Relaxed point defects in Ca2Ti3O8 (C2/m)

Each is one defect in a periodic cell, named by the atoms that it adds and removes. Nearby atoms may have rearranged, and its site needn't be the most stable one. Unless it was free, the lattice is the bulk crystal's, which may come from another functional.

O in place of one Ti atom (Ca12O49Ti17, charge -4), loosely relaxed in r2SCAN:
78
Lattice="3.5383 0 -9.4589 5.5668 9.1047 -0.0005 5.5668 -9.1047 -0.0005" pbc="T T T"
Ti 9.132 -2.971 -9.453
Ti 9.068 -9.058 -9.34
O 13.383 1.286 -9.28
O 7.841 -4.293 -9.056
O 7.785 -1.652 -8.958
O 7.756 1.67 -8.976
O 7.757 4.345 -9
O 13.313 -1.351 -8.937
Ca 5.77 -3.051 -8.658
Ca 5.769 3.031 -8.689
Ca 11.486 0.223 -8.502
O 4.037 -0.326 -7.554
O 9.447 2.984 -7.559
O 9.485 -2.989 -7.533
O 9.602 -5.878 -7.298
O 9.465 0.01 -7.303
O 9.49 5.95 -7.301
O 6.623 -5.593 -7.201
Ti 8.349 -4.725 -7.147
Ti 8.198 -1.409 -7.078
Ti 8.246 1.432 -7.094
Ti 8.236 4.633 -7.104
Ti 8.244 7.516 -7.062
O 12.087 2.048 -6.967
O 6.978 0.024 -6.86
O 6.966 5.927 -6.907
O 6.908 -2.868 -6.627
O 6.949 2.971 -6.63
O 12.384 -0.461 -6.533
Ca 10.729 -2.99 -5.528
Ca 5.052 0.032 -5.528
Ca 10.715 3.013 -5.501
O 8.636 -4.366 -5.24
O 8.71 -1.691 -5.216
O 3.175 -1.389 -5.191
O 8.705 1.678 -5.214
O 8.691 4.348 -5.211
O 3.177 1.256 -4.989
Ti 7.422 -9.017 -4.819
Ti 7.327 -3.01 -4.768
Ti 7.359 3.024 -4.728
O 6.013 -4.364 -4.211
O 6 -1.672 -4.221
O 11.529 -1.385 -4.156
O 11.556 1.323 -4.179
O 6.016 1.693 -4.23
O 6.003 4.372 -4.242
Ca 4.028 -3.052 -3.952
Ca 9.622 -0.022 -3.955
Ca 4.008 3.049 -4.009
O 7.759 -2.998 -2.809
O 2.161 -0.035 -2.786
O 7.754 3.016 -2.803
O 7.72 -6.066 -2.582
O 7.726 0.017 -2.626
O 7.723 6.011 -2.606
Ti 6.508 -4.662 -2.352
Ti 6.502 -1.421 -2.35
Ti 6.476 1.426 -2.369
Ti 6.459 4.668 -2.364
Ti 6.488 7.539 -2.358
Ti 6.452 -7.56 -2.33
O 5.25 -6.051 -2.111
O 5.241 0.006 -2.131
O 5.225 6.024 -2.098
O 5.214 -2.979 -1.921
O 10.806 -0.038 -1.935
O 5.175 3.003 -1.938
Ca 3.336 -0.019 -0.785
Ca 8.925 -2.995 -0.738
Ca 8.924 3.072 -0.715
O 6.965 -4.33 -0.505
O 6.957 -1.625 -0.493
O 1.415 -1.386 -0.525
O 1.412 1.32 -0.494
O 6.914 1.698 -0.509
O 6.902 4.362 -0.493
Ti 5.554 3.015 -0.017

O in place of one Ti atom (Ca12O49Ti17, charge -1, atomic moments summing to 0.9 μB), loosely relaxed in r2SCAN:
78
Lattice="3.5383 0 -9.4589 5.5668 9.1047 -0.0005 5.5668 -9.1047 -0.0005" pbc="T T T"
Ti 9.157 3.059 -9.434
Ti 8.993 -8.949 -9.35
O 13.257 1.324 -9.132
O 7.738 -1.713 -8.993
O 13.314 -1.346 -8.975
O 7.791 1.709 -8.974
O 7.81 4.369 -8.962
O 7.794 -4.419 -8.909
Ca 5.758 -3.039 -8.65
Ca 11.36 0.018 -8.685
Ca 5.813 3.044 -8.744
O 9.501 -2.958 -7.559
O 3.986 -0.238 -7.572
O 9.572 2.987 -7.526
O 9.46 0.003 -7.35
O 9.808 -5.722 -7.178
O 9.493 6.02 -7.239
Ti 8.511 -4.595 -7.12
Ti 8.209 -1.402 -7.113
Ti 8.24 1.428 -7.118
Ti 8.221 4.667 -7.068
Ti 8.258 7.538 -7.133
O 6.969 0.025 -6.918
O 6.982 5.976 -6.901
O 6.941 -2.97 -6.652
O 6.995 2.992 -6.667
O 7.984 -7.243 -6.575
O 7.136 -6.157 -6.569
O 12.299 -0.418 -6.597
Ca 10.713 -3.017 -5.558
Ca 5.094 0.04 -5.582
Ca 10.596 3.017 -5.375
O 8.456 -7.546 -5.328
O 8.669 -1.652 -5.258
O 8.698 -4.291 -5.194
O 3.129 -1.234 -5.204
O 8.651 1.667 -5.21
O 8.659 4.349 -5.188
Ti 7.317 -3.002 -4.786
Ti 12.679 -0.206 -4.799
Ti 7.302 3.006 -4.75
O 5.987 -4.34 -4.264
O 11.514 1.261 -4.278
O 5.974 -1.65 -4.248
O 11.471 -1.419 -4.166
O 5.895 1.721 -4.244
O 5.997 4.397 -4.235
Ca 3.983 -2.988 -4.012
Ca 9.516 -0.021 -3.922
Ca 4.021 3.16 -3.94
O 7.7 -2.995 -2.818
O 2.131 0.006 -2.838
O 7.697 3.01 -2.829
O 7.702 -6.084 -2.634
O 7.664 0.017 -2.595
O 7.702 6.066 -2.613
Ti 6.476 -7.563 -2.39
Ti 6.458 -4.681 -2.407
Ti 6.469 -1.403 -2.401
Ti 6.495 4.673 -2.382
O 5.209 -6.085 -2.254
Ti 6.382 1.444 -2.348
Ti 6.432 7.506 -2.208
O 5.183 0.002 -2.14
O 5.222 6.038 -2.06
O 5.132 -3.048 -1.943
O 10.776 -0.023 -1.924
O 5.178 3.031 -1.911
Ca 3.329 0.009 -0.762
Ca 8.944 3.054 -0.829
Ca 8.886 -3.039 -0.747
O 6.89 -4.38 -0.551
O 6.879 -1.696 -0.515
O 1.401 -1.349 -0.496
O 1.344 1.363 -0.527
O 6.906 1.694 -0.524
O 6.96 4.366 -0.507
Ti 5.52 -3.015 -0.084

O in place of one Ti atom (Ca12O49Ti17, charge -3, atomic moments summing to 0.8 μB), loosely relaxed in r2SCAN:
78
Lattice="3.5383 0 -9.4589 5.5668 9.1047 -0.0005 5.5668 -9.1047 -0.0005" pbc="T T T"
Ti 9.047 -9.032 -9.342
O 13.318 1.28 -9.205
O 7.831 -4.359 -8.981
O 7.776 -1.683 -8.966
O 13.317 -1.374 -8.968
O 7.776 1.677 -8.974
O 7.784 4.337 -8.99
Ca 5.763 -3.026 -8.661
Ca 5.789 3.028 -8.711
Ca 11.428 0.052 -8.62
O 4.032 -0.327 -7.576
O 9.518 -2.977 -7.535
O 9.498 2.969 -7.536
O 9.479 0.007 -7.321
O 9.502 5.949 -7.287
O 9.683 -5.849 -7.234
Ti 8.501 -4.626 -7.132
Ti 8.204 -1.397 -7.081
Ti 8.25 1.425 -7.099
Ti 8.241 4.645 -7.098
Ti 8.236 7.514 -7.09
O 6.672 -5.528 -6.911
O 6.977 0.022 -6.876
O 12.272 2.226 -6.926
O 6.97 5.935 -6.914
O 6.927 -2.869 -6.634
O 12.39 -0.421 -6.578
O 6.968 2.966 -6.647
Ca 5.037 0.047 -5.553
Ca 10.752 -2.973 -5.506
Ca 10.596 3.012 -5.381
O 8.666 -4.334 -5.221
O 8.702 -1.678 -5.225
O 3.16 -1.385 -5.213
O 8.677 1.663 -5.207
O 8.67 4.344 -5.197
O 3.128 1.269 -5.037
Ti 7.318 -3.001 -4.777
Ti 1.849 0.051 -4.828
Ti 7.316 3.013 -4.741
O 6.002 -4.353 -4.23
O 5.99 -1.661 -4.228
O 11.535 -1.374 -4.153
O 11.553 1.317 -4.215
O 5.99 1.684 -4.228
O 5.995 4.365 -4.238
Ca 4.01 -3.036 -3.969
Ca 9.61 -0.028 -3.95
Ca 4.001 3.039 -4.021
O 7.729 -3.004 -2.81
O 2.154 -0.023 -2.782
O 7.733 3 -2.813
O 7.73 -6.07 -2.592
O 7.718 0.005 -2.609
O 7.722 6.018 -2.606
Ti 6.459 -7.578 -2.356
Ti 6.514 -4.69 -2.377
Ti 6.494 -1.407 -2.376
Ti 6.457 1.429 -2.36
Ti 6.466 4.67 -2.363
Ti 6.48 7.527 -2.343
O 5.236 -6.064 -2.177
O 5.229 -0.001 -2.12
O 5.221 6.02 -2.098
O 5.175 -2.997 -1.921
O 10.797 -0.014 -1.934
O 5.19 2.999 -1.926
Ca 8.92 -3.034 -0.751
Ca 3.329 -0.013 -0.77
Ca 8.95 3.048 -0.788
O 6.933 -4.357 -0.522
O 6.934 -1.667 -0.498
O 1.404 -1.371 -0.53
O 1.379 1.338 -0.497
O 6.929 1.685 -0.503
O 6.937 4.352 -0.491
Ti 5.557 -2.992 -0.054
Ti 5.587 3.015 -0.003

O in place of one Ti atom (Ca12O49Ti17, charge +1, atomic moments summing to 0.8 μB), loosely relaxed in r2SCAN:
78
Lattice="3.5383 0 -9.4589 5.5668 9.1047 -0.0005 5.5668 -9.1047 -0.0005" pbc="T T T"
Ti 3.643 -0.046 -9.362
O 13.345 1.283 -9.223
O 13.354 -1.37 -8.966
O 7.764 1.717 -8.966
O 7.74 -4.401 -8.916
O 7.762 -1.722 -8.939
O 7.771 4.369 -8.948
Ca 5.72 -3.018 -8.67
Ca 11.371 0.013 -8.711
Ca 5.766 3.007 -8.702
O 4.029 -0.206 -7.582
O 9.519 -3.116 -7.533
O 9.529 3.013 -7.526
O 9.462 0.019 -7.359
O 9.487 6.034 -7.244
Ti 8.207 -4.38 -7.076
Ti 8.218 -1.315 -7.106
Ti 8.235 1.494 -7.115
Ti 8.243 4.675 -7.074
Ti 8.187 7.521 -7.101
O 9.431 -6.15 -7.031
O 6.973 0.023 -6.893
O 6.977 6.018 -6.869
O 7.163 -6.194 -6.766
O 8.334 -7.044 -6.732
O 6.931 2.999 -6.663
O 6.923 -3.092 -6.647
O 12.322 -0.324 -6.633
Ca 5.095 0.027 -5.557
Ca 10.698 -3.012 -5.518
O 3.003 1.55 -5.399
Ca 10.647 3.022 -5.433
O 8.654 -1.664 -5.26
O 8.692 -4.311 -5.192
O 3.111 -1.224 -5.205
O 8.66 1.693 -5.228
O 8.665 4.35 -5.207
Ti 12.702 -0.106 -4.844
Ti 7.311 3.019 -4.739
Ti 7.364 -2.999 -4.631
O 11.524 1.311 -4.258
O 6 -4.35 -4.233
O 5.999 -1.662 -4.225
O 11.473 -1.352 -4.209
O 5.934 1.713 -4.223
O 5.982 4.384 -4.235
Ca 3.99 -2.993 -4.022
Ca 9.511 0.012 -3.92
Ca 4.001 3.128 -3.921
O 2.134 0.024 -2.861
O 7.73 -3.002 -2.789
O 7.705 3.028 -2.824
O 7.687 -6.082 -2.601
O 7.676 0.015 -2.555
O 7.686 6.081 -2.639
Ti 6.496 -7.569 -2.377
Ti 6.406 -4.715 -2.378
Ti 6.439 -1.378 -2.362
Ti 6.423 1.458 -2.353
Ti 6.466 4.667 -2.388
Ti 6.44 7.49 -2.332
O 5.195 -6.096 -2.196
O 5.193 0.011 -2.138
O 5.21 6.064 -2.125
O 5.144 -3.048 -1.928
O 10.751 0.001 -1.904
O 5.167 3.044 -1.912
Ca 3.371 -0.005 -0.775
Ca 8.907 3.083 -0.824
Ca 8.9 -3.046 -0.745
O 6.874 -4.401 -0.503
O 6.879 -1.709 -0.487
O 1.412 -1.356 -0.55
O 1.401 1.316 -0.511
O 6.911 1.723 -0.511
O 6.917 4.393 -0.514
Ti 5.548 -3.037 -0.081
Ti 5.572 3.071 -0.007

Ca in place of one O atom (Ca13O47Ti18, charge +2), loosely relaxed in r2SCAN:
78
Lattice="3.5383 0 -9.4589 5.5668 9.1047 -0.0005 5.5668 -9.1047 -0.0005" pbc="T T T"
Ti 9.328 -2.988 -9.37
Ti 9.162 3.14 -9.389
O 7.891 -4.41 -8.985
O 7.765 -1.678 -8.925
O 13.321 -1.321 -8.917
O 13.402 1.308 -8.876
O 7.757 1.747 -8.939
O 7.789 4.404 -8.94
Ca 5.712 3.052 -8.663
Ca 11.293 0.045 -8.649
Ca 5.5 -1.819 -7.821
O 9.511 -2.981 -7.482
O 9.454 3.033 -7.501
O 9.417 -6.025 -7.268
O 9.458 0.045 -7.264
Ti 8.115 -4.58 -7.131
Ti 8.107 1.47 -7.108
Ti 8.195 4.68 -7.061
O 9.394 6.071 -7.15
Ti 8.156 -7.361 -7.003
Ti 8.338 -1.378 -7.049
Ti 8 7.509 -7.031
O 6.891 -6.013 -6.893
O 6.889 -0.069 -6.889
O 6.863 6.003 -6.875
O 12.545 0.037 -6.655
O 6.959 -3.042 -6.62
O 6.897 2.953 -6.631
Ca 10.628 3.041 -5.471
Ca 10.657 -3.064 -5.424
Ca 5.094 0.101 -5.3
O 8.649 -4.362 -5.207
O 8.681 -1.69 -5.192
O 3.119 -1.251 -5.235
O 3.117 1.38 -5.225
O 8.636 1.681 -5.22
O 8.63 4.34 -5.197
Ti 7.383 -3.06 -4.689
Ti 1.775 0.029 -4.664
Ti 7.351 2.993 -4.702
O 11.564 -1.299 -4.267
O 5.969 -4.364 -4.192
O 5.983 -1.686 -4.222
O 11.556 1.376 -4.198
O 5.953 4.334 -4.233
Ca 3.989 -3.014 -4.103
O 5.96 1.735 -4.146
Ca 9.549 0.029 -3.976
Ca 3.956 3.062 -3.934
O 7.686 -3.02 -2.781
O 2.162 0.052 -2.801
O 7.717 3.025 -2.78
O 7.642 6.065 -2.749
O 7.687 0.021 -2.575
O 7.673 -6.033 -2.544
Ti 6.479 -7.44 -2.351
Ti 6.379 -4.616 -2.357
Ti 6.447 -1.382 -2.404
Ti 6.356 4.594 -2.42
Ti 6.364 7.495 -2.398
Ti 6.447 1.449 -2.311
O 5.163 6.072 -2.203
O 5.187 -6.059 -2.098
O 5.196 0.006 -2.148
O 5.119 -3.025 -1.856
O 10.72 -0.081 -1.947
O 5.174 3.076 -1.889
Ca 3.01 -3.108 -0.769
Ca 8.949 -3.017 -0.77
Ca 3.378 0.137 -0.787
Ca 8.919 2.917 -0.711
O 6.968 -4.325 -0.478
O 6.956 -1.655 -0.488
O 1.441 -1.394 -0.543
O 1.311 1.318 -0.478
O 6.908 1.721 -0.458
O 6.966 4.411 -0.535
Ti 11.039 0.015 -0.065

Ca in place of one O atom (Ca13O47Ti18, charge +4), loosely relaxed in r2SCAN:
78
Lattice="3.5383 0 -9.4589 5.5668 9.1047 -0.0005 5.5668 -9.1047 -0.0005" pbc="T T T"
O 7.805 -4.372 -9.023
O 7.822 -1.717 -9.034
O 7.761 1.728 -8.992
O 7.792 4.365 -8.996
Ca 5.819 -3.117 -8.946
O 13.436 -1.296 -8.911
O 13.483 1.309 -8.873
Ca 11.32 0.034 -8.74
Ca 5.727 3.075 -8.699
O 9.492 -3.03 -7.56
O 9.491 3.065 -7.553
O 9.435 6.128 -7.379
O 9.396 -6.004 -7.299
O 9.494 0.044 -7.342
Ti 8.204 -4.511 -7.163
Ti 8.354 -1.4 -7.192
Ti 8.155 1.416 -7.123
Ti 8.32 4.544 -7.148
Ti 7.932 7.329 -7.093
Ti 8.064 -7.27 -7.043
O 6.956 -0.035 -7.048
O 6.869 -5.947 -6.928
O 6.858 5.942 -6.941
O 6.9 -2.979 -6.726
O 12.527 -0.024 -6.727
O 6.943 3.017 -6.696
Ca 5.33 -1.406 -6.407
Ca 10.654 -3.064 -5.49
Ca 10.63 3.059 -5.473
O 3.195 -1.315 -5.396
O 8.647 -4.312 -5.271
O 8.665 -1.676 -5.304
O 3.011 1.404 -5.274
O 8.627 1.683 -5.279
O 8.657 4.359 -5.273
Ti 12.72 0.031 -4.833
Ti 7.283 3.002 -4.796
Ti 7.398 -3.018 -4.702
O 6.012 -4.325 -4.259
O 11.599 -1.374 -4.274
O 11.52 1.323 -4.28
O 5.937 -1.633 -4.238
O 5.966 1.7 -4.189
O 6.021 4.379 -4.25
Ca 9.515 -0.002 -4.045
Ca 4.399 0.109 -4.042
Ca 4.015 3.168 -4.039
Ca 3.956 -3.157 -3.931
O 2.25 0.019 -2.922
O 7.775 -2.981 -2.85
O 7.763 3.017 -2.835
O 7.75 -6.05 -2.649
O 7.773 0.007 -2.564
O 7.761 6.067 -2.512
Ti 6.573 -7.427 -2.424
Ti 6.449 -4.626 -2.4
Ti 6.459 4.591 -2.376
Ti 6.531 7.422 -2.412
Ti 6.549 -1.403 -2.331
Ti 6.609 1.477 -2.349
O 5.264 -6.073 -2.212
O 5.262 6.08 -2.184
O 5.228 -3.039 -1.959
O 5.295 0.006 -2.032
O 10.717 -0.009 -2.03
O 5.2 3.059 -1.959
Ca 8.978 -3.041 -0.785
Ca 8.989 3.003 -0.785
Ca 3.364 0.016 -0.707
O 6.95 -4.367 -0.563
O 1.325 1.337 -0.559
O 6.937 4.317 -0.557
O 6.985 -1.714 -0.511
O 1.329 -1.283 -0.503
O 6.964 1.726 -0.506
Ti 11.063 0.015 -0.291
Ti 5.606 -3.04 -0.076
Ti 5.538 3.023 -0.055

Ca in place of one O atom (Ca13O47Ti18, charge +3, atomic moments summing to 0.5 μB), loosely relaxed in r2SCAN:
78
Lattice="3.5383 0 -9.4589 5.5668 9.1047 -0.0005 5.5668 -9.1047 -0.0005" pbc="T T T"
Ti 9.338 -2.978 -9.372
Ti 9.167 3.144 -9.388
O 7.897 -4.408 -8.991
O 7.756 -1.682 -8.925
O 13.417 -1.341 -8.864
O 13.421 1.275 -8.878
O 7.753 1.752 -8.934
O 7.786 4.409 -8.927
Ca 5.711 3.061 -8.672
Ca 11.286 0.046 -8.64
Ca 5.494 -1.868 -7.824
O 9.503 -2.983 -7.477
O 9.441 3.05 -7.487
O 9.397 -6.035 -7.288
O 9.436 0.049 -7.265
Ti 8.133 -4.561 -7.144
Ti 8.086 1.462 -7.108
Ti 8.192 4.628 -7.053
O 9.354 6.071 -7.122
Ti 8.108 -7.336 -7.029
Ti 8.323 -1.381 -7.049
Ti 7.949 7.44 -6.988
O 6.876 -6.006 -6.908
O 6.858 -0.073 -6.901
O 6.832 5.994 -6.852
O 12.546 0.028 -6.66
O 6.95 -3.051 -6.621
O 6.892 2.971 -6.628
Ca 10.623 3.047 -5.464
Ca 10.63 -3.066 -5.4
O 3.131 -1.244 -5.251
Ca 5.111 0.102 -5.263
O 3.121 1.383 -5.256
O 8.646 -4.369 -5.213
O 8.669 -1.689 -5.196
O 8.622 1.681 -5.221
O 8.629 4.338 -5.188
Ti 7.355 -9.037 -4.677
Ti 7.381 -3.07 -4.687
Ti 7.352 2.994 -4.687
O 11.571 -1.288 -4.279
O 5.972 -4.363 -4.185
O 5.992 -1.689 -4.216
O 11.57 1.387 -4.204
O 5.952 4.336 -4.224
Ca 4.001 -3.013 -4.109
O 5.96 1.742 -4.131
Ca 9.542 0.034 -3.993
Ca 3.955 3.06 -3.938
O 7.694 -3.019 -2.779
O 2.164 0.051 -2.812
O 7.715 3.039 -2.768
O 7.653 6.077 -2.759
O 7.695 0.027 -2.569
O 7.685 -6.026 -2.534
Ti 6.404 7.471 -2.457
Ti 6.493 -7.414 -2.36
Ti 6.463 -1.385 -2.403
Ti 6.344 4.577 -2.413
Ti 6.383 -4.599 -2.348
Ti 6.452 1.441 -2.302
O 5.175 6.088 -2.22
O 5.198 -6.055 -2.096
O 5.205 0.004 -2.149
O 10.7 -0.058 -1.954
O 5.131 -3.02 -1.851
O 5.169 3.088 -1.879
Ca 3.021 -3.111 -0.778
Ca 8.97 -3.012 -0.77
Ca 3.389 0.137 -0.788
Ca 8.929 2.908 -0.707
O 6.976 -4.314 -0.475
O 6.977 -1.653 -0.479
O 1.416 -1.382 -0.546
O 1.312 1.308 -0.476
O 6.96 4.421 -0.525
O 6.905 1.726 -0.447
Ti 11.06 -0.011 -0.158

Ca in place of one Ti atom (Ca13O48Ti17, charge -2), loosely relaxed in r2SCAN:
78
Lattice="3.5383 0 -9.4589 5.5668 9.1047 -0.0005 5.5668 -9.1047 -0.0005" pbc="T T T"
Ti 9.087 -2.996 -9.456
Ti 9.098 3.021 -9.458
O 13.267 1.217 -9.219
O 7.771 -4.297 -9.013
O 7.753 -1.648 -8.971
O 13.299 -1.415 -8.97
O 7.747 1.697 -8.967
O 7.753 4.353 -8.971
Ca 5.753 -3.032 -8.667
Ca 11.337 -0.032 -8.688
Ca 5.749 3.052 -8.69
O 9.506 -2.878 -7.559
O 3.981 -0.229 -7.597
O 9.492 3.011 -7.547
O 9.586 -5.734 -7.279
O 9.47 0.047 -7.314
O 9.472 5.994 -7.303
Ca 8.225 -7.483 -7.096
Ti 8.22 -4.577 -7.094
Ti 8.222 -1.395 -7.094
Ti 8.22 1.444 -7.093
Ti 8.223 4.634 -7.094
Ti 8.221 7.488 -7.087
O 6.857 -5.738 -6.912
O 6.972 0.045 -6.873
O 6.972 5.993 -6.883
O 6.938 -2.881 -6.631
O 12.462 -0.227 -6.591
O 6.95 3.01 -6.64
Ca 10.689 -3.034 -5.522
Ca 5.105 -0.032 -5.499
Ca 10.695 3.05 -5.498
O 8.67 -4.299 -5.175
O 8.691 -1.65 -5.217
O 3.143 -1.415 -5.216
O 8.696 1.696 -5.22
O 8.691 4.352 -5.216
O 3.176 1.219 -4.97
Ti 7.357 -2.995 -4.732
Ti 1.838 -0.037 -4.717
Ti 7.345 3.022 -4.731
O 5.999 -4.355 -4.218
O 5.975 -1.681 -4.209
O 11.552 -1.388 -4.201
O 11.585 1.324 -4.232
O 6.005 1.686 -4.231
O 6 4.361 -4.235
Ca 9.599 0.005 -3.972
Ca 3.998 3.053 -3.968
Ca 4.006 -3.066 -3.947
O 7.726 -3.009 -2.804
O 2.145 -0.055 -2.764
O 7.733 3.019 -2.803
O 7.693 -6.074 -2.571
O 7.696 0.008 -2.605
O 7.702 6.021 -2.597
Ti 6.452 -7.527 -2.359
Ti 6.451 -4.652 -2.365
Ti 6.451 -1.42 -2.365
Ti 6.453 1.421 -2.365
Ti 6.453 4.638 -2.364
Ti 6.453 7.479 -2.365
O 5.21 -6.075 -2.156
O 5.208 0.008 -2.125
O 5.203 6.021 -2.133
O 10.76 -0.057 -1.966
O 5.179 -3.009 -1.926
O 5.171 3.019 -1.925
Ca 8.899 -3.065 -0.782
Ca 3.306 0.005 -0.757
Ca 8.906 3.054 -0.759
O 6.905 -4.354 -0.512
O 6.93 -1.681 -0.521
O 1.352 -1.388 -0.529
O 1.321 1.325 -0.496
O 6.899 1.686 -0.498
O 6.904 4.361 -0.493
Ti 11.06 -0.048 -0.011

Ca in place of one Ti atom (Ca13O48Ti17, charge -1, atomic moments summing to 0.8 μB), loosely relaxed in r2SCAN:
78
Lattice="3.5383 0 -9.4589 5.5668 9.1047 -0.0005 5.5668 -9.1047 -0.0005" pbc="T T T"
Ti 9.108 3.019 -9.452
O 13.276 1.229 -9.219
O 7.767 -4.306 -9
O 7.753 -1.672 -8.972
O 13.304 -1.404 -8.973
O 7.757 1.69 -8.967
O 7.765 4.352 -8.972
Ca 5.735 -3.034 -8.663
Ca 11.336 -0.026 -8.688
Ca 5.772 3.046 -8.705
O 9.505 -2.889 -7.555
O 3.981 -0.218 -7.593
O 9.495 3.004 -7.544
O 9.59 -5.72 -7.285
O 9.469 0.035 -7.314
O 9.469 6.001 -7.294
Ca 8.222 -7.483 -7.095
Ti 8.219 -4.538 -7.094
Ti 8.222 -1.395 -7.094
Ti 8.221 1.446 -7.094
Ti 8.222 4.64 -7.094
Ti 8.221 7.496 -7.089
O 6.854 -5.723 -6.904
O 6.974 0.034 -6.873
O 6.973 6 -6.892
O 6.938 -2.89 -6.633
O 12.461 -0.218 -6.594
O 6.947 3.003 -6.643
Ca 10.706 -3.035 -5.525
Ca 5.107 -0.026 -5.5
Ca 10.673 3.046 -5.484
O 8.676 -4.306 -5.189
O 8.69 -1.671 -5.215
O 3.138 -1.403 -5.214
O 8.686 1.69 -5.22
O 8.678 4.351 -5.216
O 3.167 1.23 -4.97
Ti 7.323 -2.992 -4.723
Ti 1.822 -0.042 -4.714
Ti 7.335 3.019 -4.736
O 5.996 -4.355 -4.223
O 5.973 -1.684 -4.215
O 11.546 -1.384 -4.2
O 11.581 1.324 -4.23
O 5.998 1.683 -4.228
O 5.994 4.359 -4.235
Ca 9.592 0.001 -3.968
Ca 3.993 -3.065 -3.946
Ca 4 3.053 -3.946
O 7.725 -3.015 -2.809
O 2.146 -0.054 -2.769
O 7.73 3.017 -2.807
O 7.69 -6.068 -2.567
O 7.695 0 -2.601
O 7.699 6.021 -2.595
Ti 6.451 -7.515 -2.36
Ti 6.452 -4.644 -2.365
Ti 6.452 -1.413 -2.365
Ti 6.453 1.425 -2.365
Ti 6.452 4.627 -2.364
Ti 6.453 7.464 -2.366
O 5.213 -6.068 -2.161
O 5.21 0 -2.128
O 5.206 6.02 -2.134
O 10.759 -0.055 -1.96
O 5.18 -3.014 -1.921
O 5.175 3.017 -1.921
Ca 8.911 -3.065 -0.783
Ca 3.313 0.001 -0.761
Ca 8.904 3.052 -0.782
O 6.908 -4.355 -0.506
O 6.932 -1.684 -0.515
O 1.357 -1.385 -0.53
O 1.324 1.324 -0.499
O 6.906 1.683 -0.501
O 6.911 4.359 -0.494
Ti 5.583 -2.992 -0.005
Ti 11.079 -0.05 -0.013

Ti in place of one O atom (Ca12O47Ti19, charge +2), loosely relaxed in r2SCAN:
78
Lattice="3.5383 0 -9.4589 5.5668 9.1047 -0.0005 5.5668 -9.1047 -0.0005" pbc="T T T"
Ti 9.079 9.07 -9.447
O 7.763 -4.427 -8.957
O 7.772 -1.753 -8.966
O 13.35 -1.349 -8.951
O 13.263 1.323 -8.964
O 7.741 1.692 -8.995
O 7.747 4.387 -8.971
Ca 5.743 -3.035 -8.669
Ca 11.319 -0.024 -8.675
Ca 5.747 3.031 -8.664
O 9.434 3.017 -7.585
O 9.504 -3.118 -7.51
O 3.921 0.04 -7.505
O 9.461 -6.114 -7.273
O 9.451 -0.016 -7.324
O 9.447 6.073 -7.269
Ti 8.234 -7.506 -7.166
Ti 8.247 -4.6 -7.172
Ti 8.162 1.391 -7.156
Ti 8.244 -1.452 -7.148
Ti 8.137 4.684 -7.127
Ti 8.233 7.519 -7.079
O 6.969 -0.063 -6.932
O 6.955 6.118 -6.852
O 6.951 -6.055 -6.681
O 6.988 -3.082 -6.653
O 6.916 3.018 -6.668
O 12.537 -0.013 -6.645
Ca 10.372 3.04 -5.632
Ca 5.208 -0.035 -5.52
Ca 10.699 -3.044 -5.447
O 8.62 1.658 -5.265
O 8.606 4.386 -5.251
O 8.705 -1.767 -5.216
O 3.176 -1.202 -5.196
O 8.594 -4.592 -5.124
Ti 7.32 3.014 -4.754
Ti 7.306 -6.052 -4.712
Ti 7.35 -2.968 -4.717
Ti 7.328 9.08 -4.747
O 5.992 -4.545 -4.338
O 5.981 -1.763 -4.257
O 11.641 1.553 -4.313
O 11.495 -1.25 -4.229
O 6.02 1.648 -4.227
O 6.027 4.373 -4.22
Ca 3.992 -3.047 -4.026
Ca 9.541 0.024 -3.983
Ca 4.288 3.001 -3.841
O 7.734 -6.107 -2.792
O 7.704 -3.053 -2.828
O 2.152 0.056 -2.815
O 7.745 3.02 -2.819
O 7.726 -0.046 -2.578
O 7.728 6.11 -2.619
Ti 6.456 7.493 -2.376
Ti 6.464 -7.554 -2.257
Ti 6.386 -4.651 -2.314
Ti 6.444 -1.44 -2.346
Ti 6.53 1.387 -2.33
Ti 6.537 4.662 -2.347
O 5.244 6.07 -2.167
O 5.217 -6.075 -2.109
O 5.236 -0.013 -2.145
O 5.185 -3.058 -1.954
O 10.751 0.062 -1.926
O 5.237 3.04 -1.896
Ca 8.933 -3.042 -0.815
Ca 3.363 -0.037 -0.78
Ca 8.913 3.012 -0.793
O 6.962 -4.402 -0.511
O 6.916 -1.734 -0.498
O 1.333 -1.327 -0.509
O 1.362 1.343 -0.476
O 6.92 1.684 -0.491
O 6.938 4.377 -0.5
Ti 5.604 -3.068 -0.034
Ti 5.564 3.04 -0.009
